Relaxed crystal structures

MnOsO4 (Cmmm), relaxed in r2SCAN:
{"group": "Cmmm", "cell": {"a": 6.45, "b": 6.335, "c": 2.981}, "sites": [["Mn", "2a", 0, 0, 0], ["Os", "2c", 0.5, 0, 0.5], ["O", "4g", 0.2974, 0, 0], ["O", "4j", 0, 0.195, 0.5]]}
